Relaxed structures: Fm-3m Ag(100) on P63/mmc LiO(10-12)

10 cells of Ag(100) on 3 of LiO(10-12), with [021] along [10-1-1]; the film is strained by +1.9% and +1.6% in the plane and −2.5% along its normal. The learned potential PET-MAD placed the film on the substrate, for up to three pairs of terminations. DFT then relaxed up to 6 Å on each side of the interface, with the rest of the substrate held and the rest of the film rigid, and the same atoms of each slab alone.

The interface (Ag60Li96O96), relaxed in r2SCAN+rVV10:
252
Lattice="0 9.2752 0 -9.3014 0 0 0 0 43.2" pbc="T T F"
O -9.299 1.157 7.416
O -6.198 1.157 7.416
O -3.098 1.157 7.416
Li -7.743 5.266 7.642
Li -4.643 5.266 7.642
Li -1.542 5.266 7.642
O -9.292 6.235 7.904
O -6.191 6.235 7.904
O -3.091 6.235 7.904
Li -7.757 7.879 8.063
Li -4.657 7.879 8.063
Li -1.556 7.879 8.063
O -6.203 9.116 8.176
O -3.103 9.116 8.176
O -0.003 9.116 8.176
Li -7.75 0.949 8.295
Li -4.65 0.949 8.295
Li -1.549 0.949 8.295
Li -9.297 2.794 8.335
Li -6.197 2.794 8.335
Li -3.096 2.794 8.335
O -9.295 4.901 8.674
O -6.194 4.901 8.674
O -3.094 4.901 8.674
O -7.747 2.675 9.5
O -4.646 2.675 9.5
O -1.546 2.675 9.5
Li -9.299 6.639 9.81
Li -6.198 6.639 9.81
Li -3.098 6.639 9.81
O -7.749 7.758 10.15
O -4.648 7.758 10.15
O -1.548 7.758 10.15
Li -6.206 9.221 10.183
Li -3.105 9.221 10.183
Li -0.005 9.221 10.183
O -7.751 1.393 10.318
O -4.651 1.393 10.318
O -1.55 1.393 10.318
Li -7.755 4.547 10.273
Li -4.654 4.547 10.273
Li -1.554 4.547 10.273
Li -6.201 2.482 10.668
Li -3.1 2.482 10.668
Li 0 2.482 10.668
O -7.749 6.489 10.997
O -4.649 6.489 10.997
O -1.548 6.489 10.997
O -9.3 4.193 11.614
O -6.199 4.193 11.614
O -3.099 4.193 11.614
Li -7.751 8.199 12.04
Li -4.651 8.199 12.04
Li -1.55 8.199 12.04
O -6.201 0.07 12.324
O -3.1 0.07 12.324
O 0 0.07 12.324
Li -7.751 1.502 12.405
Li -4.651 1.502 12.405
Li -1.55 1.502 12.405
Li -6.201 6.14 12.405
Li -3.1 6.14 12.405
Li 0 6.14 12.405
O -6.201 2.934 12.486
O -3.1 2.934 12.486
O 0 2.934 12.486
Li -7.751 4.08 12.77
Li -4.651 4.08 12.77
Li -1.55 4.08 12.77
O -6.201 8.09 13.215
O -3.1 8.09 13.215
O 0 8.09 13.215
O -7.751 5.744 13.784
O -4.651 5.744 13.784
O -1.55 5.744 13.784
Li -6.201 0.479 14.229
Li -3.1 0.479 14.229
Li 0 0.479 14.229
O -7.751 1.625 14.513
O -4.651 1.625 14.513
O -1.55 1.625 14.513
Li -6.201 3.057 14.594
Li -3.1 3.057 14.594
Li 0 3.057 14.594
Li -7.751 7.694 14.594
Li -4.651 7.694 14.594
Li -1.55 7.694 14.594
O -7.751 4.489 14.675
O -4.651 4.489 14.675
O -1.55 4.489 14.675
Li -6.201 5.635 14.959
Li -3.1 5.635 14.959
Li 0 5.635 14.959
O -7.751 0.369 15.405
O -4.651 0.369 15.405
O -1.55 0.369 15.405
O -6.201 7.299 15.973
O -3.1 7.299 15.973
O 0 7.299 15.973
Li -7.751 2.033 16.419
Li -4.651 2.033 16.419
Li -1.55 2.033 16.419
O -6.201 3.179 16.703
O -3.1 3.179 16.703
O 0 3.179 16.703
Li -7.751 4.611 16.783
Li -4.651 4.611 16.783
Li -1.55 4.611 16.783
Li -6.201 9.249 16.783
Li -3.1 9.249 16.783
Li 0 9.249 16.783
O -6.201 6.043 16.864
O -3.1 6.043 16.864
O 0 6.043 16.864
Li -7.751 7.189 17.148
Li -4.651 7.189 17.148
Li -1.55 7.189 17.148
O -6.201 1.924 17.594
O -3.1 1.924 17.594
O 0 1.924 17.594
O -7.751 8.853 18.162
O -4.651 8.853 18.162
O -1.55 8.853 18.162
Li -6.201 3.588 18.608
Li -3.1 3.588 18.608
Li 0 3.588 18.608
O -7.751 4.734 18.892
O -4.651 4.734 18.892
O -1.55 4.734 18.892
Li -7.751 1.528 18.973
Li -4.651 1.528 18.973
Li -1.55 1.528 18.973
Li -6.201 6.166 18.973
Li -3.1 6.166 18.973
Li 0 6.166 18.973
O -7.751 7.598 19.053
O -4.651 7.598 19.053
O -1.55 7.598 19.053
Li -6.201 8.744 19.337
Li -3.1 8.744 19.337
Li 0 8.744 19.337
O -7.747 3.47 19.733
O -4.652 3.469 19.732
O -1.547 3.466 19.758
O -6.221 1.054 20.366
O -3.109 1.104 20.382
O -0.008 1.086 20.385
Li -7.766 5.163 20.724
Li -4.633 5.151 20.736
Li -1.549 5.125 20.757
Li -9.114 3.045 21.15
O -3.068 6.283 21.123
O -0.003 6.296 21.148
O -6.233 6.375 21.061
Li -7.758 7.72 21.082
Li -6.215 3.074 21.218
Li -3.283 3.069 21.198
Li -4.644 7.69 21.263
Li -1.536 7.671 21.348
O -9.285 9.135 21.299
O -6.209 9.153 21.348
O -3.15 9.154 21.293
Li -4.693 1.103 21.52
Li -7.733 1.041 21.581
Li -1.572 0.996 21.555
O -6.203 5.063 21.82
O -3.062 4.998 21.937
O -0.033 4.989 21.928
O -4.709 2.752 22.446
O -7.75 2.673 22.462
O -1.592 2.491 22.78
Li -7.732 4.403 22.87
Li -4.665 4.526 22.949
Li -1.578 4.322 23.13
Li -6.235 6.5 23.069
Li -0.119 6.412 23.229
Li -2.89 6.425 23.268
O -4.67 7.634 23.345
Li -2.972 8.841 23.31
Li -6.225 2.149 23.415
Li -0.12 8.929 23.41
Li -9.065 1.993 23.491
O -1.499 7.686 23.498
O -1.668 1.212 23.585
Li -3.513 2.054 23.616
Li -6.123 9.059 23.648
O -4.643 6.302 24.049
O -7.788 7.067 23.976
O -7.919 0.516 24.26
O -7.737 5.598 24.293
O -4.896 1.056 24.493
O -1.754 5.116 24.809
Ag -1 7.357 25.675
Ag -1.669 0.839 25.884
Ag -9.154 4.503 25.909
Ag -7.444 8.267 25.91
Ag -8.144 1.794 25.969
Ag -5.338 2.626 25.972
Ag -2.629 3.544 26.024
Ag -6.258 5.362 25.954
Ag -3.557 6.291 26.026
Ag -4.435 8.992 26.044
Ag -6.367 0.744 27.923
Ag -3.503 1.694 27.934
Ag -0.723 2.656 27.907
Ag -7.289 3.602 27.885
Ag -1.661 5.482 27.943
Ag -8.248 6.402 27.86
Ag -5.467 7.25 27.915
Ag -2.601 8.192 27.931
Ag -9.209 9.113 27.886
Ag -4.515 4.462 27.956
Ag -8.209 1.714 29.922
Ag -5.43 2.622 29.932
Ag -2.619 3.577 29.928
Ag -9.134 4.511 29.925
Ag -6.372 5.422 29.946
Ag -3.572 6.34 29.934
Ag -7.298 8.204 29.927
Ag -4.489 9.127 29.926
Ag -1.688 0.794 29.954
Ag -0.767 7.288 29.966
Ag -6.353 0.786 31.977
Ag -3.563 1.714 31.977
Ag -0.772 2.641 31.977
Ag -7.283 3.569 31.977
Ag -4.493 4.496 31.977
Ag -1.702 5.424 31.977
Ag -8.213 6.351 31.977
Ag -5.423 7.279 31.977
Ag -2.632 8.206 31.977
Ag -9.143 9.134 31.977
Ag -1.705 0.785 33.979
Ag -8.216 1.712 33.979
Ag -5.426 2.64 33.979
Ag -2.635 3.567 33.979
Ag -9.146 4.495 33.979
Ag -6.356 5.422 33.979
Ag -3.566 6.35 33.979
Ag -0.775 7.277 33.979
Ag -7.286 8.205 33.979
Ag -4.496 9.132 33.979
Ag -6.358 0.786 35.932
Ag -3.567 1.714 35.932
Ag -0.777 2.642 35.932
Ag -7.288 3.569 35.932
Ag -4.497 4.497 35.932
Ag -1.707 5.424 35.932
Ag -8.218 6.352 35.932
Ag -5.428 7.279 35.932
Ag -2.637 8.207 35.932
Ag -9.148 9.134 35.932

The strained slab of Fm-3m Ag(100) alone (Ag60), relaxed in r2SCAN+rVV10:
60
Lattice="0 9.2752 0 -9.3014 0 0 0 0 23.04" pbc="T T F"
Ag -1.717 0.795 6.569
Ag -8.228 1.722 6.569
Ag -5.438 2.65 6.569
Ag -2.647 3.577 6.569
Ag -9.158 4.505 6.569
Ag -6.368 5.432 6.569
Ag -3.577 6.36 6.569
Ag -0.787 7.287 6.569
Ag -7.298 8.215 6.569
Ag -4.507 9.142 6.569
Ag -6.366 0.793 8.523
Ag -3.575 1.721 8.523
Ag -0.785 2.648 8.523
Ag -7.296 3.576 8.523
Ag -4.506 4.503 8.523
Ag -1.715 5.431 8.523
Ag -8.226 6.358 8.523
Ag -5.436 7.286 8.523
Ag -2.645 8.213 8.523
Ag -9.156 9.141 8.523
Ag -1.714 0.792 10.524
Ag -8.225 1.72 10.524
Ag -5.434 2.647 10.524
Ag -2.644 3.575 10.524
Ag -9.155 4.502 10.524
Ag -6.365 5.43 10.524
Ag -3.574 6.357 10.524
Ag -0.784 7.285 10.524
Ag -7.295 8.213 10.524
Ag -4.504 9.14 10.524
Ag -6.363 0.793 12.516
Ag -3.573 1.72 12.516
Ag -0.782 2.648 12.516
Ag -7.293 3.575 12.516
Ag -4.503 4.503 12.516
Ag -1.712 5.43 12.516
Ag -8.223 6.358 12.516
Ag -5.433 7.285 12.516
Ag -2.642 8.213 12.516
Ag -9.153 9.14 12.516
Ag -1.715 0.791 14.518
Ag -8.226 1.719 14.518
Ag -5.436 2.646 14.518
Ag -2.646 3.574 14.518
Ag -9.156 4.502 14.518
Ag -6.366 5.429 14.518
Ag -3.576 6.356 14.518
Ag -0.785 7.284 14.518
Ag -7.296 8.211 14.518
Ag -4.506 9.139 14.518
Ag -6.368 0.793 16.471
Ag -3.577 1.721 16.471
Ag -0.787 2.648 16.471
Ag -7.298 3.576 16.471
Ag -4.508 4.503 16.471
Ag -1.717 5.431 16.471
Ag -8.228 6.358 16.471
Ag -5.438 7.286 16.471
Ag -2.647 8.213 16.471
Ag -9.158 9.141 16.471

The interface (Ag60Li96O96), relaxed in r2SCAN+rVV10:
252
Lattice="0 9.2752 0 -9.3014 0 0 0 0 43.2" pbc="T T F"
O -7.748 4.568 6.752
O -4.647 4.568 6.752
O -1.547 4.568 6.752
Li -6.262 2.397 6.963
Li -3.161 2.397 6.963
Li -0.061 2.397 6.963
Li -9.3 5.441 6.968
Li -6.2 5.441 6.968
Li -3.099 5.441 6.968
O -7.8 3.331 7.621
O -4.699 3.331 7.621
O -1.599 3.331 7.621
O -9.287 1.087 8.294
O -6.186 1.087 8.294
O -3.086 1.087 8.294
Li -7.752 4.983 8.673
Li -4.652 4.983 8.673
Li -1.551 4.983 8.673
O -9.298 6.206 8.835
O -6.198 6.206 8.835
O -3.097 6.206 8.835
Li -7.762 7.777 9.04
Li -4.662 7.777 9.04
Li -1.562 7.777 9.04
O -6.206 9.04 9.009
O -3.105 9.04 9.009
O -0.005 9.04 9.009
Li -9.295 2.962 9.161
Li -6.195 2.962 9.161
Li -3.094 2.962 9.161
Li -7.743 0.962 9.263
Li -4.642 0.962 9.263
Li -1.542 0.962 9.263
O -6.205 4.991 9.775
O -3.104 4.991 9.775
O -0.004 4.991 9.775
O -7.746 2.649 10.411
O -4.645 2.649 10.411
O -1.545 2.649 10.411
Li -6.202 6.637 10.785
Li -3.101 6.637 10.785
Li -0.001 6.637 10.785
O -7.75 7.772 11.073
O -4.65 7.772 11.073
O -1.55 7.772 11.073
Li -6.205 9.22 11.112
Li -3.104 9.22 11.112
Li -0.004 9.22 11.112
O -7.75 1.369 11.236
O -4.649 1.369 11.236
O -1.549 1.369 11.236
Li -7.755 4.575 11.213
Li -4.655 4.575 11.213
Li -1.554 4.575 11.213
Li -9.3 2.489 11.564
Li -6.199 2.489 11.564
Li -3.099 2.489 11.564
O -7.751 6.535 11.964
O -4.651 6.535 11.964
O -1.55 6.535 11.964
O -6.201 4.189 12.533
O -3.1 4.189 12.533
O 0 4.189 12.533
Li -7.751 8.199 12.978
Li -4.651 8.199 12.978
Li -1.55 8.199 12.978
O -6.201 0.07 13.262
O -3.1 0.07 13.262
O 0 0.07 13.262
Li -7.751 1.502 13.343
Li -4.651 1.502 13.343
Li -1.55 1.502 13.343
Li -6.201 6.14 13.343
Li -3.1 6.14 13.343
Li 0 6.14 13.343
O -6.201 2.934 13.424
O -3.1 2.934 13.424
O 0 2.934 13.424
Li -7.751 4.08 13.708
Li -4.651 4.08 13.708
Li -1.55 4.08 13.708
O -6.201 8.09 14.154
O -3.1 8.09 14.154
O 0 8.09 14.154
O -7.751 5.744 14.722
O -4.651 5.744 14.722
O -1.55 5.744 14.722
Li -6.201 0.479 15.167
Li -3.1 0.479 15.167
Li 0 0.479 15.167
O -7.751 1.625 15.452
O -4.651 1.625 15.452
O -1.55 1.625 15.452
Li -6.201 3.057 15.532
Li -3.1 3.057 15.532
Li 0 3.057 15.532
Li -7.751 7.694 15.532
Li -4.651 7.694 15.532
Li -1.55 7.694 15.532
O -7.751 4.489 15.613
O -4.651 4.489 15.613
O -1.55 4.489 15.613
Li -6.201 5.635 15.897
Li -3.1 5.635 15.897
Li 0 5.635 15.897
O -7.751 0.369 16.343
O -4.651 0.369 16.343
O -1.55 0.369 16.343
O -6.201 7.299 16.911
O -3.1 7.299 16.911
O 0 7.299 16.911
Li -7.751 2.033 17.357
Li -4.651 2.033 17.357
Li -1.55 2.033 17.357
O -6.201 3.179 17.641
O -3.1 3.179 17.641
O 0 3.179 17.641
Li -7.751 4.611 17.722
Li -4.651 4.611 17.722
Li -1.55 4.611 17.722
Li -6.201 9.249 17.722
Li -3.1 9.249 17.722
Li 0 9.249 17.722
O -6.201 6.043 17.802
O -3.1 6.043 17.802
O 0 6.043 17.802
Li -7.751 7.189 18.087
Li -4.651 7.189 18.087
Li -1.55 7.189 18.087
O -6.201 1.924 18.532
O -3.1 1.924 18.532
O 0 1.924 18.532
O -7.751 8.853 19.1
O -4.651 8.853 19.1
O -1.55 8.853 19.1
Li -9.299 3.583 19.535
Li -6.198 3.587 19.527
Li -3.101 3.583 19.535
O -7.748 4.738 19.812
O -4.651 4.732 19.824
O -1.55 4.73 19.82
Li -6.198 6.19 19.875
Li -3.1 6.187 19.878
Li -0.001 6.185 19.876
Li -7.757 1.524 19.981
Li -4.652 1.524 19.994
Li -1.548 1.527 19.968
O -7.747 7.587 19.954
O -4.653 7.591 19.961
O -1.558 7.59 19.957
Li -0.001 8.746 20.25
Li -6.201 8.759 20.27
Li -3.105 8.759 20.273
O -7.748 3.505 20.714
O -4.649 3.5 20.728
O -1.546 3.495 20.72
O -0.004 1.12 21.348
O -6.215 1.125 21.362
O -3.109 1.125 21.358
Li -7.748 5.213 21.66
Li -4.641 5.219 21.669
Li -1.542 5.205 21.67
Li -6.217 3.091 22.033
O -6.198 6.338 22.036
O -3.097 6.333 22.033
O -0.001 6.35 22.017
Li -7.755 7.696 22.002
Li -4.658 7.705 22.025
Li -1.556 7.682 22.013
Li -3.078 3.077 22.072
Li -0.002 3.09 22.093
O -6.209 9.091 22.148
O 0 9.067 22.105
O -3.129 9.095 22.153
Li -7.777 0.841 22.628
Li -1.54 0.822 22.57
Li -4.684 0.887 22.694
O -9.289 5.12 22.895
O -6.175 5.098 22.903
O -3.072 5.098 22.905
O -4.655 2.795 23.531
O -7.818 2.921 23.538
O -1.572 2.869 23.596
Li -4.602 4.745 23.953
Li -1.525 4.834 23.992
Li -7.736 4.881 23.956
O -1.517 1.504 24.294
O -7.795 1.621 24.337
O -4.746 1.626 24.541
Li -3.093 2.31 24.525
Li -6.273 2.569 24.471
Li -0.041 2.527 24.604
Ag -1.218 0.772 26.519
Ag -3.074 6.341 26.51
Ag -0.272 7.249 26.516
Ag -6.779 8.15 26.539
Ag -4.001 9.089 26.512
Ag -7.672 1.672 26.638
Ag -8.62 4.54 26.631
Ag -5.861 5.408 26.551
Ag -4.829 2.703 26.683
Ag -2.06 3.691 26.678
Ag -5.823 0.756 28.538
Ag -3.017 1.694 28.549
Ag -0.247 2.619 28.55
Ag -4.892 7.294 28.519
Ag -2.117 8.223 28.486
Ag -8.649 9.114 28.51
Ag -6.765 3.557 28.555
Ag -3.98 4.534 28.572
Ag -1.174 5.49 28.59
Ag -7.679 6.38 28.561
Ag -1.18 0.784 30.565
Ag -7.69 1.705 30.558
Ag -4.894 2.635 30.555
Ag -2.104 3.575 30.556
Ag -8.616 4.503 30.555
Ag -5.83 5.438 30.557
Ag -3.045 6.377 30.552
Ag -0.254 7.304 30.566
Ag -6.762 8.218 30.563
Ag -3.967 9.139 30.564
Ag -5.829 0.794 32.569
Ag -3.039 1.722 32.569
Ag -0.249 2.649 32.569
Ag -6.76 3.577 32.569
Ag -3.969 4.504 32.569
Ag -1.179 5.432 32.569
Ag -7.69 6.359 32.569
Ag -4.899 7.287 32.569
Ag -2.109 8.214 32.569
Ag -8.62 9.142 32.569
Ag -1.182 0.792 34.571
Ag -7.693 1.72 34.571
Ag -4.902 2.648 34.571
Ag -2.112 3.575 34.571
Ag -8.623 4.503 34.571
Ag -5.833 5.43 34.571
Ag -3.042 6.358 34.571
Ag -0.252 7.285 34.571
Ag -6.763 8.213 34.571
Ag -3.972 9.14 34.571
Ag -5.834 0.794 36.525
Ag -3.044 1.722 36.525
Ag -0.254 2.649 36.525
Ag -6.764 3.577 36.525
Ag -3.974 4.504 36.525
Ag -1.184 5.432 36.525
Ag -7.695 6.359 36.525
Ag -4.904 7.287 36.525
Ag -2.114 8.214 36.525
Ag -8.625 9.142 36.525
